Relaxed crystal structures

ZrBr (Fm-3m), no spin, relaxed in r2SCAN:
{"group": "Fm-3m", "cell": {"a": 5.549}, "sites": [["Zr", "4a", 0, 0, 0], ["Br", "4b", 0.5, 0.5, 0.5]]}

ZrCl (Fm-3m), no spin, relaxed in r2SCAN:
{"group": "Fm-3m", "cell": {"a": 5.253}, "sites": [["Zr", "4a", 0, 0, 0], ["Cl", "4b", 0.5, 0.5, 0.5]]}

ZrF (Fm-3m), no spin, relaxed in r2SCAN:
{"group": "Fm-3m", "cell": {"a": 4.876}, "sites": [["Zr", "4a", 0, 0, 0], ["F", "4b", 0.5, 0.5, 0.5]]}

ZrO (Fm-3m), no spin, relaxed in r2SCAN:
{"group": "Fm-3m", "cell": {"a": 4.575}, "sites": [["Zr", "4a", 0, 0, 0], ["O", "4b", 0.5, 0.5, 0.5]]}

Zr30Nb6C36N (Cm), no spin, relaxed in r2SCAN:
{"group": "Cm", "cell": {"a": 17.293, "b": 9.897, "c": 11.526, "beta": 110.19}, "sites": [["Zr", "2a", 0, 0, 0], ["Zr", "2a", 0.333, 0, 0.0013], ["Zr", "2a", 0.6673, 0, -0.0022], ["Zr", "2a", -0.0011, 0, 0.5002], ["Zr", "2a", 0.3224, 0, 0.5147], ["Zr", "2a", 0.6663, 0, 0.4986], ["Zr", "4b", -0.0002, 0.3323, -0.0038], ["Zr", "4b", 0.3334, 0.3331, 0.0004], ["Zr", "4b", 0.6659, 0.3338, -0.0006], ["Zr", "4b", 0.0005, 0.3277, 0.5031], ["Zr", "4b", 0.3321, 0.3339, 0.5015], ["Zr", "4b", 0.6639, 0.331, 0.5001], ["Zr", "4b", -0.0001, 0.1667, 0.2485], ["Zr", "4b", 0.3298, 0.1705, 0.2483], ["Zr", "4b", 0.668, 0.168, 0.2492], ["Zr", "4b", -0.001, 0.1663, 0.7502], ["Zr", "4b", 0.3322, 0.1675, 0.7535], ["Zr", "4b", 0.6667, 0.167, 0.7508], ["Nb", "2a", 0.1645, 0, 0.2513], ["Nb", "2a", 0.5109, 0, 0.233], ["Nb", "2a", 0.8333, 0, 0.25], ["Nb", "2a", 0.1655, 0, 0.7516], ["Nb", "2a", 0.5022, 0, 0.7456], ["Nb", "2a", 0.8316, 0, 0.7504], ["C", "2a", 0.084, 0, 0.3724], ["C", "2a", 0.3962, 0, 0.4056], ["C", "2a", 0.4403, 0, 0.3391], ["C", "2a", 0.7522, 0, 0.3733], ["C", "2a", 0.0839, 0, 0.8744], ["N", "2a", 0.4159, 0, 0.8756], ["C", "2a", 0.7522, 0, 0.8714], ["C", "2a", 0.2496, 0, 0.1275], ["C", "2a", 0.5851, 0, 0.1183], ["C", "2a", 0.9146, 0, 0.1275], ["C", "2a", 0.2441, 0, 0.6345], ["C", "2a", 0.5784, 0, 0.6275], ["C", "2a", 0.9139, 0, 0.6265], ["C", "4b", 0.0833, 0.3358, 0.3713], ["C", "4b", 0.4146, 0.3346, 0.373], ["C", "4b", 0.7462, 0.3361, 0.3735], ["C", "4b", 0.0812, 0.3368, 0.871], ["C", "4b", 0.4146, 0.3358, 0.8728], ["C", "4b", 0.7479, 0.3363, 0.8737], ["C", "4b", 0.2521, 0.3358, 0.1276], ["C", "4b", 0.5844, 0.3367, 0.126], ["C", "4b", 0.9194, 0.3357, 0.123], ["C", "4b", 0.2509, 0.3364, 0.6284], ["C", "4b", 0.583, 0.3357, 0.6266], ["C", "4b", 0.9171, 0.3365, 0.6306]]}

Zr30Nb6C35Cl (Cm), no spin, relaxed in r2SCAN:
{"group": "Cm", "cell": {"a": 17.229, "b": 9.944, "c": 11.475, "beta": 109.53}, "sites": [["Zr", "2a", 0, 0, 0], ["Zr", "2a", 0.3334, 0, -0.0001], ["Zr", "2a", 0.6662, 0, -0.0026], ["Zr", "2a", -0.0001, 0, 0.4997], ["Zr", "2a", 0.3264, 0, 0.5107], ["Zr", "2a", 0.6656, 0, 0.4987], ["Zr", "4b", -0.0006, 0.3311, -0.0044], ["Zr", "4b", 0.3329, 0.3347, -0.0025], ["Zr", "4b", 0.6654, 0.3332, -0.0028], ["Zr", "4b", 0.0062, 0.3187, 0.5117], ["Zr", "4b", 0.333, 0.3338, 0.5005], ["Zr", "4b", 0.6663, 0.3332, 0.4997], ["Zr", "4b", 0, 0.1671, 0.2489], ["Zr", "4b", 0.3261, 0.1802, 0.2401], ["Zr", "4b", 0.6671, 0.1675, 0.2495], ["Zr", "4b", -0.0004, 0.1646, 0.7514], ["Zr", "4b", 0.3329, 0.1674, 0.7517], ["Zr", "4b", 0.6677, 0.1668, 0.7514], ["Nb", "2a", 0.1661, 0, 0.2483], ["Nb", "2a", 0.5086, 0, 0.2334], ["Nb", "2a", 0.8335, 0, 0.2498], ["Nb", "2a", 0.1669, 0, 0.7513], ["Nb", "2a", 0.5001, 0, 0.7498], ["Nb", "2a", 0.832, 0, 0.7486], ["C", "2a", 0.085, 0, 0.3728], ["Cl", "2a", 0.4181, 0, 0.374], ["C", "2a", 0.7517, 0, 0.3724], ["C", "2a", 0.0846, 0, 0.8729], ["C", "2a", 0.4181, 0, 0.8718], ["C", "2a", 0.7518, 0, 0.8718], ["C", "2a", 0.2489, 0, 0.1277], ["C", "2a", 0.5815, 0, 0.1249], ["C", "2a", 0.9148, 0, 0.1264], ["C", "2a", 0.2478, 0, 0.6275], ["C", "2a", 0.5804, 0, 0.6254], ["C", "2a", 0.9144, 0, 0.6268], ["C", "4b", 0.0814, 0.337, 0.3716], ["C", "4b", 0.4148, 0.336, 0.3721], ["C", "4b", 0.7486, 0.3364, 0.3722], ["C", "4b", 0.0813, 0.336, 0.8719], ["C", "4b", 0.4151, 0.3357, 0.8727], ["C", "4b", 0.7486, 0.3358, 0.8727], ["C", "4b", 0.2505, 0.3373, 0.1252], ["C", "4b", 0.5848, 0.3376, 0.1266], ["C", "4b", 0.9192, 0.3379, 0.1281], ["C", "4b", 0.2515, 0.3371, 0.6272], ["C", "4b", 0.5851, 0.3372, 0.6279], ["C", "4b", 0.9178, 0.3366, 0.6255]]}

Zr30Nb6C35Br (Cm), no spin, relaxed in r2SCAN:
{"group": "Cm", "cell": {"a": 17.254, "b": 9.961, "c": 11.493, "beta": 109.52}, "sites": [["Zr", "2a", 0, 0, 0], ["Zr", "2a", 0.3334, 0, -0.0003], ["Zr", "2a", 0.666, 0, -0.0034], ["Zr", "2a", -0.0001, 0, 0.4997], ["Zr", "2a", 0.3255, 0, 0.5123], ["Zr", "2a", 0.6657, 0, 0.4986], ["Zr", "4b", -0.0006, 0.3309, -0.0049], ["Zr", "4b", 0.333, 0.3349, -0.0029], ["Zr", "4b", 0.6652, 0.3332, -0.0032], ["Zr", "4b", 0.0076, 0.3159, 0.5142], ["Zr", "4b", 0.333, 0.334, 0.5006], ["Zr", "4b", 0.6664, 0.3332, 0.4996], ["Zr", "4b", 0, 0.1671, 0.2488], ["Zr", "4b", 0.3246, 0.1828, 0.2381], ["Zr", "4b", 0.6669, 0.1674, 0.2492], ["Zr", "4b", -0.0004, 0.1643, 0.7518], ["Zr", "4b", 0.3331, 0.1676, 0.752], ["Zr", "4b", 0.6681, 0.1668, 0.7517], ["Nb", "2a", 0.1659, 0, 0.248], ["Nb", "2a", 0.5094, 0, 0.2311], ["Nb", "2a", 0.8335, 0, 0.2496], ["Nb", "2a", 0.1671, 0, 0.7516], ["Nb", "2a", 0.5002, 0, 0.75], ["Nb", "2a", 0.832, 0, 0.7485], ["C", "2a", 0.085, 0, 0.3727], ["Br", "2a", 0.4188, 0, 0.3734], ["C", "2a", 0.7517, 0, 0.3723], ["C", "2a", 0.0844, 0, 0.8731], ["C", "2a", 0.4181, 0, 0.8717], ["C", "2a", 0.752, 0, 0.8715], ["C", "2a", 0.2485, 0, 0.1272], ["C", "2a", 0.5821, 0, 0.1234], ["C", "2a", 0.9149, 0, 0.1262], ["C", "2a", 0.2474, 0, 0.6283], ["C", "2a", 0.5808, 0, 0.6259], ["C", "2a", 0.9144, 0, 0.6268], ["C", "4b", 0.0818, 0.3365, 0.3716], ["C", "4b", 0.4148, 0.3366, 0.372], ["C", "4b", 0.7483, 0.3361, 0.372], ["C", "4b", 0.0813, 0.3358, 0.8716], ["C", "4b", 0.4151, 0.3358, 0.8726], ["C", "4b", 0.7488, 0.3356, 0.8729], ["C", "4b", 0.2498, 0.3386, 0.1241], ["C", "4b", 0.5848, 0.3377, 0.1265], ["C", "4b", 0.9193, 0.3376, 0.1274], ["C", "4b", 0.2517, 0.3372, 0.6272], ["C", "4b", 0.5859, 0.3386, 0.629], ["C", "4b", 0.9178, 0.3362, 0.6259]]}

Zr5NbC6 (C2/m), relaxed in LDA:
{"group": "C2/m", "cell": {"a": 5.637, "b": 9.763, "c": 5.635, "beta": 109.47}, "sites": [["Zr", "2a", 0, 0, 0], ["Zr", "4g", 0, 0.3331, 0], ["Zr", "4h", 0, 0.1665, 0.5], ["Nb", "2d", 0, 0.5, 0.5], ["C", "4i", 0.2551, 0, 0.7461], ["C", "8j", 0.2453, 0.3364, 0.7454]]}
